Relaxed crystal structures

SrNb2O4 (Pbcm), relaxed in r2SCAN:
{"group": "Pbcm", "cell": {"a": 5.864, "b": 5.112, "c": 12.564}, "sites": [["Sr", "4c", 0.2057, 0.25, 0], ["Nb", "4d", 0.127, 0.8861, 0.25], ["Nb", "4d", 0.6255, 0.8875, 0.25], ["O", "8e", 0.1187, 0.5567, 0.1446], ["O", "8e", 0.6194, 0.5506, 0.1483]]}

SrNb2O4 (Pmmn), relaxed in r2SCAN:
{"group": "Pmmn", "origin": 2, "cell": {"a": 5.879, "b": 12.546, "c": 5.089}, "sites": [["Sr", "4e", 0.25, 0.0046, 0.1993], ["Nb", "2a", 0.25, 0.25, 0.8388], ["Nb", "2b", 0.25, 0.75, 0.1594], ["Nb", "4f", 0.5014, 0.25, 0.3424], ["O", "4e", 0.25, 0.1476, 0.5108], ["O", "4e", 0.25, 0.6477, 0.4932], ["O", "8g", 0.0017, 0.6445, 0.9939]]}

SrTa2O4 (Pmmn), relaxed in r2SCAN:
{"group": "Pmmn", "origin": 2, "cell": {"a": 5.848, "b": 12.608, "c": 5.063}, "sites": [["Sr", "4e", 0.25, 0.0048, 0.2002], ["Ta", "2a", 0.25, 0.25, 0.8396], ["Ta", "2b", 0.25, 0.75, 0.1589], ["Ta", "4f", 0.5013, 0.25, 0.3428], ["O", "4e", 0.25, 0.1473, 0.512], ["O", "4e", 0.25, 0.6474, 0.4931], ["O", "8g", 0.0021, 0.6443, 0.9936]]}

SrNb2O4 (Pmm2), relaxed in r2SCAN:
{"group": "Pmm2", "cell": {"a": 5.877, "b": 6.278, "c": 5.087}, "sites": [["Sr", "1a", 0, 0, 0.2], ["Sr", "1c", 0.5, 0, 0.8015], ["Nb", "1b", 0, 0.5, 0.8348], ["Nb", "1d", 0.5, 0.5, 0.8368], ["Nb", "2f", 0.2508, 0.5, 0.338], ["O", "2g", 0, 0.295, 0.5058], ["O", "2h", 0.5, 0.296, 0.5018], ["O", "4i", 0.2505, 0.289, 0.0028]]}

SrNb2O4 (Pnma), relaxed in r2SCAN:
{"group": "Pnma", "cell": {"a": 9.943, "b": 3.007, "c": 11.5}, "sites": [["Sr", "4c", 0.7774, 0.25, 0.6724], ["Nb", "4c", 0.4026, 0.25, 0.102], ["Nb", "4c", 0.4628, 0.25, 0.5872], ["O", "4c", 0.2039, 0.25, 0.1387], ["O", "4c", 0.1029, 0.25, 0.4659], ["O", "4c", 0.5297, 0.25, 0.7806], ["O", "4c", 0.3856, 0.25, 0.4117]]}
